Relaxed crystal structures

LaMg4Ni (Pmma), relaxed in r2SCAN:
{"group": "Pmma", "cell": {"a": 8.43, "b": 4.426, "c": 7.334}, "sites": [["La", "2e", 0.25, 0, 0.4182], ["Mg", "2a", 0, 0, 0], ["Mg", "2f", 0.25, 0.5, 0.0439], ["Mg", "4j", 0.0644, 0.5, 0.7072], ["Ni", "2e", 0.25, 0, 0.785]]}

LaMgGa4 (P6/mmm), relaxed in r2SCAN:
{"group": "P6/mmm", "cell": {"a": 4.514, "c": 6.942}, "sites": [["La", "1a", 0, 0, 0], ["Mg", "1b", 0, 0, 0.5], ["Ga", "4h", "1/3", "2/3", 0.2962]]}

LaMgAl4 (P6/mmm), relaxed in r2SCAN:
{"group": "P6/mmm", "cell": {"a": 4.601, "c": 6.967}, "sites": [["La", "1a", 0, 0, 0], ["Mg", "1b", 0, 0, 0.5], ["Al", "4h", "1/3", "2/3", 0.2945]]}

LaMgAl4 (F-43m), relaxed in r2SCAN:
{"group": "F-43m", "cell": {"a": 7.939}, "sites": [["La", "4a", 0, 0, 0], ["Mg", "4c", 0.25, 0.25, 0.25], ["Al", "16e", 0.6252, 0.6252, 0.6252]]}

MgNi5As2 (Immm), relaxed in r2SCAN:
{"group": "Immm", "cell": {"a": 3.513, "b": 6.618, "c": 9.06}, "sites": [["Mg", "2a", 0, 0, 0], ["Ni", "2d", 0.5, 0, 0.5], ["Ni", "8l", 0, 0.1923, 0.3595], ["As", "4j", 0.5, 0, 0.2464]]}

LaNi3B (Imma), relaxed in r2SCAN:
{"group": "Imma", "cell": {"a": 4.911, "b": 7.1, "c": 8.221}, "sites": [["La", "4e", 0, 0.25, 0.4257], ["Ni", "4a", 0, 0, 0], ["Ni", "8g", 0.25, 0.575, 0.25], ["B", "4e", 0, 0.25, 0.8691]]}

CaLa12Ni6 (Im-3), relaxed in r2SCAN:
{"group": "Im-3", "cell": {"a": 10.405}, "sites": [["Ca", "2a", 0, 0, 0], ["La", "24g", 0, 0.1864, 0.3198], ["Ni", "12e", 0.1222, 0, 0.5]]}

SrMgGa4 (P-6m2), relaxed in r2SCAN:
{"group": "P-6m2", "cell": {"a": 4.398, "c": 7.567}, "sites": [["Sr", "1a", 0, 0, 0], ["Mg", "1b", 0, 0, 0.5], ["Ga", "2h", "1/3", "2/3", 0.3153], ["Ga", "2i", "2/3", "1/3", 0.2441]]}

MgNi5As2 (P21/m), relaxed in r2SCAN:
{"group": "P2_1/m", "cell": {"a": 6.019, "b": 6.592, "c": 5.38, "beta": 74.81}, "sites": [["Mg", "2e", 0.0143, 0.25, 0.8347], ["Ni", "2e", 0.4894, 0.25, 0.5807], ["Ni", "4f", 0.2157, 0.0524, 0.3816], ["Ni", "4f", 0.6614, 0.056, 0.1748], ["As", "2e", 0.8849, 0.25, 0.3854], ["As", "2e", 0.41, 0.25, 0.018]]}
